Relaxed structures from a DFT study of F on O's site in amorphous InGaZnO4

They can include metastable forms and reference structures, such as a clean host or a free molecule. Learned potentials proposed many of the starting structures, and made any amorphous part.

A periodic cell (FGa24In24O95Zn24, charge +1), relaxed in r2SCAN:
168
Lattice="12.855 0 0 0 12.855 0 0 0 12.855" pbc="T T T"
O 5.543 7.468 0.194
O 0.819 7.677 0.415
O 11.28 8.72 0.382
O 8.266 7.438 0.464
In 2.815 7.864 0.484
O 3.086 9.926 0.497
O 0.851 3.991 0.939
Zn 4.775 10.779 0.899
In 7.943 11.558 0.934
O 0.332 10.777 0.961
Zn 11.28 10.653 1.124
Ga 5.869 0.741 1.178
Zn 7.99 3.294 1.181
Ga 6.72 8.613 1.161
Zn 0.691 0.439 1.404
Ga 10.235 0.979 1.365
In 5.215 5.754 1.395
In 11.73 4.16 1.469
Zn 2.448 3.092 1.577
O 11.137 6.069 1.574
O 9.947 2.816 1.733
O 11.703 0.009 1.817
O 4.387 1.689 1.827
Zn 12.31 7.548 1.755
Zn 9.372 6.646 1.891
O 8.028 9.721 2.042
O 2.277 12.22 2.004
O 6.671 4.452 2.051
O 3.531 6.868 2.117
O 6.11 11.983 2.058
O 7.054 1.851 2.277
O 5.366 9.386 2.277
O 9.046 12.782 2.34
O 3.764 4.246 2.659
In 1.396 10.489 2.736
O 1.537 1.795 2.837
O 6.232 6.849 3.048
O 10.61 10.476 3.034
In 5.485 3.004 3.125
O 0.274 8.584 3.207
In 3.268 0.615 3.293
O 8.977 5.055 3.421
O 9.836 7.761 3.432
Ga 3.003 5.67 3.464
Ga 9.145 9.434 3.45
O 11.864 3.824 3.625
Zn 4.683 8.086 3.574
Zn 11.126 12.283 3.644
Zn 8.023 0.839 3.713
O 1.23 6.081 3.659
In 6.186 10.773 3.741
Zn 9.963 3.159 3.801
O 2.759 9.308 3.785
Ga 7.189 5.505 3.858
Zn 11.83 9.499 4.248
Ga 1.67 7.871 4.308
O 0.047 11.263 4.31
O 11.184 1.217 4.381
O 4.295 11.983 4.418
In 0.237 1.988 4.456
O 4.338 1.983 4.637
Ga 0.08 4.995 4.602
O 3.493 6.897 4.798
O 8.008 9.846 4.843
O 6.369 4.095 4.871
In 9.923 6.284 4.884
O 6.964 12.541 4.946
O 8.804 2.155 5.028
O 5.366 9.356 5.09
Zn 3.642 10.319 5.236
O 1.126 3.675 5.349
O 11.881 6.134 5.536
O 7.847 6.597 5.468
In 5.192 0.433 5.843
O 10.942 9.033 5.848
Zn 4.68 3.565 5.883
O 0.919 0.708 5.968
Ga 0.621 11.784 5.994
O 9.898 12.015 6.016
O 1.217 8.112 6.069
Zn 8.081 11.432 6.084
Zn 10.436 1.075 6.191
In 6.958 8.46 6.168
O 2.209 10.973 6.374
In 7.623 3.034 6.454
O 9.634 4.902 6.56
O 3.5 4.744 6.687
Zn 12.277 7.813 6.662
Ga 10.7 10.577 6.83
In 3.87 6.821 6.943
O 5.697 2.237 6.975
Ga 1.908 3.87 7.044
Ga 8.133 5.795 7.235
Ga 1.993 9.363 7.187
O 5.905 6.981 7.273
O 3.834 9.057 7.352
O 12.372 11.102 7.364
F 8.438 1.165 7.54
O 11.615 1.881 7.514
Zn 11.419 5.248 7.522
O 7.117 10.3 7.5
O 4.619 12.626 7.711
O 0.579 4.864 7.795
Zn 0.718 1.217 7.891
O 2.415 2.312 7.889
O 7.411 4.307 8.108
O 8.343 7.373 8.136
O 11.543 7.083 8.214
In 5.082 10.639 8.23
O 9.803 10.07 8.344
In 4.35 1.862 8.616
O 2.793 6.887 8.724
O 1.138 9.153 8.737
Ga 11.325 2.709 9.109
Zn 6.625 7.254 9.08
In 10.043 8.067 9.181
Ga 8.22 10.621 9.184
O 0.982 12.589 9.223
Ga 8.472 1.092 9.398
O 11.172 4.522 9.351
In 1.147 5.921 9.468
In 12.648 10.545 9.513
Zn 2.747 12.1 9.648
O 3.741 10.539 9.825
O 6.815 1.656 9.891
O 9.689 2.305 9.883
O 4.724 3.498 9.928
In 2.92 8.655 9.918
O 6.473 11.191 9.868
O 8.952 12.266 9.952
O 12.789 2.128 10.084
O 5.326 8.209 10.133
In 6.783 3.833 10.166
O 4.025 0.674 10.332
O 8.305 9.174 10.428
O 6.644 5.923 10.594
O 11.328 9.107 10.562
O 1.909 4.41 10.713
O 11.809 12.004 10.83
Ga 0.276 0.445 10.915
Ga 11.174 5.516 10.908
O 12.676 6.59 10.924
O 9.752 6.698 11.006
Zn 6.338 9.534 11.036
In 5.982 12.847 11.028
O 1.073 9.606 11.216
Ga 3.573 3.933 11.306
Ga 5.032 6.742 11.39
O 3.204 7.25 11.423
Ga 10.124 12.301 11.432
O 1.945 12.348 11.681
Zn 9.763 2.86 11.766
In 0.58 3.264 11.844
Ga 12.633 8.307 11.833
Zn 8.144 5.979 11.92
Ga 3.242 0.759 12.095
O 8.1 3.939 12.073
O 11.324 4.06 12.109
In 9.579 8.796 12.092
O 4.616 5.062 12.307
O 10.001 1.012 12.387
O 2.939 2.531 12.425
O 0.319 1.316 12.569
Ga 1.646 10.736 12.553
O 7.178 0.426 12.681
O 9.679 10.979 12.671
O 6.537 10.139 12.788
O 4.637 12.629 12.756

A periodic cell (FGa24In24O95Zn24, charge +1), relaxed in HSE06:
168
Lattice="12.855 0 0 0 12.855 0 0 0 12.855" pbc="T T T"
O 5.594 7.446 0.197
O 8.29 7.433 0.43
O 0.814 7.647 0.388
O 11.283 8.702 0.359
In 2.794 7.861 0.474
O 3.08 9.912 0.508
O 0.817 3.968 0.941
Zn 4.783 10.761 0.886
In 7.954 11.556 0.926
O 0.329 10.769 0.982
Ga 6.743 8.639 1.113
Zn 11.274 10.626 1.119
Ga 5.875 0.722 1.191
Zn 7.973 3.293 1.171
Zn 0.687 0.451 1.415
Ga 10.223 0.987 1.363
In 5.232 5.763 1.406
In 11.709 4.164 1.469
Zn 2.426 3.104 1.594
O 11.144 6.065 1.648
O 9.94 2.823 1.726
Zn 12.332 7.541 1.745
O 11.701 0.044 1.82
O 4.396 1.663 1.846
Zn 9.385 6.69 1.88
O 8.091 9.698 1.956
O 2.257 12.221 2.034
O 6.656 4.439 2.051
O 3.538 6.872 2.089
O 6.132 11.964 2.06
O 7.041 1.849 2.28
O 5.418 9.38 2.276
O 9.038 12.79 2.331
O 3.753 4.248 2.67
In 1.377 10.499 2.756
O 1.537 1.798 2.865
O 10.597 10.483 3.028
In 5.473 3.002 3.114
O 6.186 6.792 3.109
O 0.27 8.586 3.212
In 3.262 0.62 3.293
Ga 3.01 5.692 3.447
Ga 9.123 9.45 3.429
O 8.962 5.046 3.455
O 9.785 7.771 3.45
O 11.862 3.817 3.614
Zn 4.686 8.092 3.561
Zn 11.14 12.294 3.629
Zn 8.012 0.839 3.714
O 1.238 6.083 3.65
Zn 9.949 3.174 3.812
O 2.744 9.313 3.769
In 6.148 10.793 3.754
Ga 7.184 5.486 3.901
Zn 11.813 9.507 4.234
Ga 1.664 7.876 4.314
O 0.033 11.266 4.317
O 11.185 1.22 4.399
O 4.284 11.994 4.417
In 0.228 1.993 4.469
O 4.338 1.978 4.633
Ga 0.071 5.003 4.571
O 3.47 6.915 4.789
O 7.963 9.855 4.8
O 6.357 4.066 4.876
In 9.925 6.287 4.875
O 8.786 2.16 5.043
O 6.94 12.551 4.957
O 5.348 9.364 5.081
Zn 3.619 10.323 5.22
O 1.076 3.684 5.37
O 11.891 6.167 5.483
O 7.854 6.587 5.503
In 5.172 0.438 5.843
O 10.941 9.063 5.842
Zn 4.655 3.561 5.876
O 0.905 0.702 5.966
Ga 0.605 11.782 6
O 9.879 12.011 6.049
O 1.219 8.129 6.075
In 6.931 8.452 6.143
Zn 8.064 11.421 6.074
Zn 10.432 1.069 6.201
In 7.57 3.002 6.449
O 2.191 10.972 6.357
O 9.705 4.931 6.555
Zn 12.263 7.823 6.634
O 3.479 4.762 6.657
Ga 10.701 10.583 6.845
In 3.848 6.835 6.923
O 5.657 2.236 6.992
Ga 1.897 3.889 7.038
Ga 8.215 5.772 7.25
O 5.861 7.022 7.25
Ga 1.992 9.377 7.193
O 3.828 9.078 7.357
O 12.372 11.1 7.385
O 11.621 1.867 7.528
Zn 11.458 5.274 7.534
O 7.102 10.281 7.491
F 8.41 1.16 7.557
O 4.613 12.626 7.699
O 0.603 4.889 7.831
Zn 0.724 1.21 7.889
O 2.41 2.331 7.879
O 7.441 4.288 8.085
O 11.514 7.115 8.187
O 8.334 7.329 8.178
In 5.089 10.654 8.217
O 9.778 10.055 8.33
In 4.316 1.856 8.625
O 2.809 6.892 8.721
O 1.189 9.196 8.767
Ga 11.33 2.705 9.11
Zn 6.586 7.205 9.05
In 10.031 8.071 9.175
Ga 8.223 10.625 9.183
O 1.006 12.597 9.238
O 11.167 4.514 9.343
Ga 8.483 1.087 9.408
In 1.212 5.901 9.505
In 12.663 10.541 9.533
Zn 2.759 12.075 9.694
O 3.783 10.527 9.829
O 6.839 1.655 9.922
O 9.703 2.292 9.882
O 4.728 3.472 9.947
In 2.971 8.652 9.899
O 6.485 11.215 9.852
O 8.969 12.264 9.95
O 12.782 2.135 10.104
O 5.341 8.187 10.145
In 6.783 3.816 10.152
O 4.037 0.671 10.341
O 8.317 9.194 10.437
O 11.331 9.106 10.543
O 6.631 5.887 10.58
O 1.927 4.394 10.752
O 11.821 12.012 10.822
Ga 0.289 0.446 10.909
Ga 11.189 5.52 10.88
O 12.691 6.591 10.889
O 9.773 6.7 10.99
Zn 6.35 9.543 11.003
In 5.99 12.849 11.034
O 1.057 9.616 11.236
Ga 3.594 3.915 11.338
Ga 5.045 6.738 11.405
O 3.223 7.272 11.425
Ga 10.138 12.303 11.429
O 1.967 12.331 11.695
Zn 9.77 2.866 11.757
Ga 12.633 8.301 11.812
In 0.57 3.261 11.851
Zn 8.155 5.976 11.88
Ga 3.25 0.753 12.108
O 8.101 3.933 12.057
O 11.329 4.08 12.106
In 9.589 8.799 12.078
O 4.609 5.075 12.324
O 10.009 1.013 12.386
O 2.972 2.521 12.454
O 0.375 1.309 12.556
Ga 1.64 10.729 12.574
O 7.175 0.406 12.688
O 9.691 10.984 12.662
O 6.526 10.151 12.763
O 4.648 12.629 12.759

A periodic cell (FGa24In24O95Zn24, charge -1), relaxed in r2SCAN:
168
Lattice="12.855 0 0 0 12.855 0 0 0 12.855" pbc="T T T"
O 5.462 7.523 0.137
O 11.298 8.693 0.3
O 0.898 7.832 0.374
In 2.922 7.947 0.45
O 3.049 10.019 0.447
O 8.274 7.528 0.454
Zn 4.797 10.847 0.806
O 0.843 3.998 0.972
O 0.261 11.041 0.993
In 7.968 11.586 0.965
Ga 5.88 0.813 1.085
Zn 8 3.394 1.106
Zn 11.271 10.492 1.098
In 5.166 5.769 1.288
Ga 6.677 8.559 1.279
Zn 0.753 0.418 1.434
In 11.685 4.177 1.442
O 11.157 6.115 1.443
Ga 10.332 1.095 1.486
Zn 2.464 3.076 1.56
O 9.891 2.915 1.731
Zn 12.398 7.506 1.68
O 4.385 1.745 1.758
O 6.695 4.578 1.926
Zn 9.394 6.686 1.859
O 6.101 12.076 1.999
O 2.359 12.218 2.041
O 7.036 1.95 2.119
O 3.547 6.913 2.115
O 5.227 9.475 2.194
O 7.852 9.856 2.309
O 11.885 0.611 2.353
O 9.131 12.84 2.402
O 3.757 4.291 2.498
In 1.43 10.516 2.742
O 6.385 7.109 2.781
O 1.631 1.809 2.87
O 10.6 10.514 2.978
In 5.51 3.101 3.071
O 0.334 8.577 3.122
In 3.37 0.646 3.289
O 8.969 5.197 3.326
O 9.895 7.829 3.385
Ga 3.08 5.658 3.463
Zn 4.674 8.142 3.519
Ga 9.148 9.471 3.537
Zn 7.972 1.026 3.62
O 11.815 3.876 3.557
In 6.17 10.815 3.645
Ga 7.166 5.662 3.713
O 1.295 6.051 3.678
O 2.775 9.337 3.825
Zn 10.911 12.36 3.757
Zn 9.822 3.233 3.902
Zn 11.841 9.465 4.148
In 0.01 1.946 4.179
Ga 1.708 7.862 4.279
O 0.038 11.205 4.267
O 4.34 11.966 4.444
O 5.884 4.599 4.527
O 10.823 1.524 4.578
O 4.478 1.976 4.587
Ga 0.098 4.953 4.567
O 8.184 2.573 4.793
O 3.543 6.92 4.766
O 7.03 12.549 4.779
In 9.932 6.341 4.865
O 5.486 9.354 4.991
O 8.247 9.859 5.099
O 1.036 3.545 5.273
Zn 3.713 10.296 5.3
O 7.843 6.622 5.379
O 11.91 6.132 5.459
In 5.319 0.447 5.806
O 11.01 8.922 5.77
Zn 8.345 11.664 5.836
O 10.251 11.981 5.785
O 0.394 0.663 5.921
Zn 4.959 3.663 5.929
O 1.221 8.129 6.023
Ga 0.565 11.714 5.957
In 6.986 8.44 6.168
Zn 11.021 0.886 6.376
O 2.187 11.017 6.375
O 9.671 4.951 6.512
O 3.501 4.686 6.6
Zn 12.325 7.723 6.64
Ga 10.712 10.438 6.751
In 8.055 2.518 6.878
Ga 1.908 3.802 6.909
In 3.908 6.761 6.909
O 5.796 2.223 6.958
Ga 8.041 5.709 7.136
O 5.947 6.849 7.243
O 3.823 9.052 7.182
Ga 1.983 9.37 7.157
O 12.355 11 7.357
Zn 11.39 5.202 7.508
O 4.647 12.586 7.635
O 11.77 1.95 7.703
O 2.442 2.233 7.749
O 0.59 4.818 7.699
F 7.82 12.15 7.661
Zn 0.768 1.213 7.889
O 6.892 9.674 7.861
O 7.434 4.238 8.061
O 8.413 7.231 8.101
O 11.624 7.041 8.232
O 9.732 10.039 8.221
In 5.083 10.605 8.247
In 4.391 1.845 8.523
O 2.78 6.872 8.666
O 1.146 9.141 8.723
Zn 6.689 7.476 8.998
Ga 8.577 1.103 9.07
In 10.04 8.05 9.11
Ga 8.152 10.679 9.067
O 0.956 12.576 9.21
Ga 11.399 2.711 9.29
O 11.218 4.527 9.386
In 1.086 5.91 9.372
In 12.643 10.57 9.492
Zn 2.746 12.126 9.594
O 3.659 10.522 9.741
O 6.936 1.706 9.825
O 4.727 3.494 9.845
In 2.91 8.629 9.879
O 6.435 11.198 9.908
O 9.837 2.091 10.009
O 8.917 12.306 9.981
In 6.798 3.878 10.082
O 5.319 8.262 10.12
O 4.06 0.675 10.242
O 0.067 2.142 10.172
O 8.323 9.192 10.37
O 6.664 5.98 10.542
O 11.323 9.107 10.483
O 1.883 4.451 10.673
O 11.787 12.027 10.839
In 6.131 0.086 10.939
Ga 11.184 5.524 10.948
O 12.702 6.59 10.931
Ga 0.277 0.44 10.966
O 9.776 6.718 11.005
Zn 6.396 9.558 11.057
Ga 3.562 3.961 11.197
O 1.005 9.701 11.2
Ga 5.048 6.771 11.308
O 3.192 7.258 11.388
Ga 10.081 12.366 11.428
O 1.96 12.392 11.657
Zn 9.73 2.802 11.806
Ga 12.647 8.318 11.764
In 0.637 3.258 11.897
Zn 8.137 6.032 11.875
Ga 3.298 0.789 11.994
O 8.129 3.982 12.003
In 9.568 8.824 12.015
O 11.331 4.037 12.105
O 4.62 5.073 12.201
O 2.918 2.549 12.325
O 10.117 0.995 12.527
O 0.292 1.29 12.642
Ga 1.575 10.798 12.552
O 7.257 0.432 12.657
O 9.699 10.991 12.703
O 4.703 12.687 12.655
O 6.632 10.098 12.841

A periodic cell (FGa24In24O95Zn24, charge -1), relaxed in HSE06:
168
Lattice="12.855 0 0 0 12.855 0 0 0 12.855" pbc="T T T"
O 5.502 7.505 0.137
O 0.887 7.788 0.339
O 11.302 8.69 0.279
O 8.293 7.535 0.446
In 2.892 7.942 0.433
O 3.051 10.001 0.438
Zn 4.805 10.827 0.794
O 0.817 3.974 0.973
O 0.269 11.015 1.006
In 7.966 11.577 0.966
Ga 5.88 0.798 1.099
Zn 7.987 3.393 1.11
Zn 11.268 10.486 1.093
In 5.175 5.778 1.288
Ga 6.687 8.562 1.271
Zn 0.734 0.413 1.444
In 11.671 4.181 1.44
Ga 10.312 1.091 1.479
O 11.161 6.111 1.492
Zn 2.443 3.077 1.577
O 9.892 2.914 1.724
Zn 12.408 7.506 1.667
O 4.384 1.726 1.772
O 6.671 4.568 1.925
Zn 9.398 6.703 1.869
O 6.105 12.061 2.001
O 7.016 1.951 2.13
O 3.546 6.913 2.079
O 2.338 12.217 2.062
O 5.241 9.468 2.192
O 11.861 0.591 2.323
O 7.85 9.855 2.307
O 9.113 12.844 2.393
O 3.742 4.296 2.502
O 6.379 7.092 2.788
In 1.415 10.527 2.764
O 1.628 1.803 2.895
O 10.585 10.512 2.973
In 5.487 3.101 3.06
O 0.332 8.585 3.118
In 3.366 0.641 3.289
O 8.952 5.201 3.334
Ga 3.063 5.68 3.43
O 9.875 7.835 3.406
O 11.825 3.87 3.549
Zn 4.68 8.142 3.512
Ga 9.135 9.476 3.544
Zn 7.949 1.015 3.622
In 6.16 10.812 3.643
Ga 7.158 5.654 3.727
O 1.287 6.064 3.667
O 2.76 9.342 3.817
Zn 10.927 12.362 3.751
Zn 9.842 3.211 3.913
Zn 11.829 9.472 4.13
In 0.037 1.962 4.212
Ga 1.699 7.872 4.281
O 0.026 11.215 4.273
O 4.333 11.974 4.44
O 5.904 4.56 4.526
Ga 0.087 4.969 4.548
O 10.875 1.516 4.575
O 4.475 1.969 4.583
O 3.531 6.922 4.744
O 8.229 2.534 4.824
O 7.011 12.54 4.787
In 9.921 6.334 4.854
O 5.486 9.356 4.982
O 8.229 9.852 5.098
O 1.017 3.576 5.292
Zn 3.707 10.297 5.288
O 11.901 6.15 5.426
O 7.84 6.617 5.404
In 5.307 0.449 5.8
O 11.021 8.962 5.764
Zn 8.328 11.649 5.845
O 10.238 11.987 5.793
O 0.425 0.664 5.926
Zn 4.94 3.662 5.923
O 1.225 8.125 6.03
Ga 0.557 11.717 5.962
In 6.97 8.442 6.174
Zn 11.014 0.887 6.377
O 2.171 11.007 6.355
O 9.701 4.963 6.504
O 3.494 4.704 6.596
Zn 12.308 7.733 6.616
Ga 10.717 10.457 6.759
In 8.023 2.5 6.892
Ga 1.905 3.826 6.916
In 3.888 6.777 6.883
O 5.77 2.22 6.968
Ga 8.095 5.7 7.141
O 5.903 6.886 7.223
O 3.819 9.068 7.179
Ga 1.982 9.376 7.157
O 12.355 11.017 7.376
Zn 11.404 5.232 7.524
O 4.645 12.588 7.619
O 11.779 1.933 7.709
O 0.611 4.845 7.735
F 7.828 12.17 7.667
O 2.442 2.258 7.756
O 6.889 9.707 7.842
Zn 0.781 1.207 7.89
O 7.444 4.242 8.054
O 8.386 7.219 8.123
O 11.557 7.079 8.194
O 9.715 10.043 8.206
In 5.095 10.627 8.239
In 4.371 1.839 8.526
O 2.797 6.88 8.66
O 1.185 9.176 8.741
Zn 6.646 7.412 8.984
Ga 8.58 1.108 9.086
In 10.012 8.073 9.101
Ga 8.153 10.692 9.062
O 0.974 12.581 9.226
Ga 11.404 2.708 9.283
O 11.202 4.519 9.374
In 1.161 5.886 9.41
In 12.653 10.568 9.505
Zn 2.754 12.106 9.633
O 3.691 10.513 9.736
O 6.953 1.709 9.86
O 4.733 3.471 9.863
In 2.956 8.627 9.853
O 6.445 11.214 9.911
O 9.845 2.096 10.003
O 8.931 12.312 9.977
In 6.799 3.866 10.071
O 5.338 8.247 10.132
O 4.071 0.673 10.245
O 0.056 2.147 10.187
O 8.346 9.213 10.372
O 6.653 5.949 10.542
O 11.324 9.107 10.464
O 1.902 4.433 10.71
O 11.791 12.032 10.833
Ga 11.195 5.53 10.916
O 12.71 6.595 10.88
In 6.138 0.09 10.95
Ga 0.283 0.437 10.96
O 9.788 6.72 10.998
Zn 6.422 9.561 11.042
Ga 3.582 3.938 11.225
O 0.986 9.712 11.214
Ga 5.056 6.769 11.322
O 3.208 7.281 11.38
Ga 10.087 12.364 11.428
Ga 12.644 8.316 11.74
O 1.976 12.379 11.665
Zn 9.742 2.811 11.797
In 0.631 3.248 11.905
Zn 8.149 6.026 11.856
Ga 3.304 0.782 11.998
O 8.132 3.979 12.002
In 9.578 8.821 12.008
O 11.342 4.06 12.097
O 4.608 5.085 12.212
O 2.937 2.536 12.341
O 10.116 0.996 12.52
O 0.332 1.281 12.63
Ga 1.576 10.793 12.563
O 7.249 0.413 12.67
O 9.695 10.992 12.7
O 4.711 12.69 12.656
O 6.634 10.094 12.837
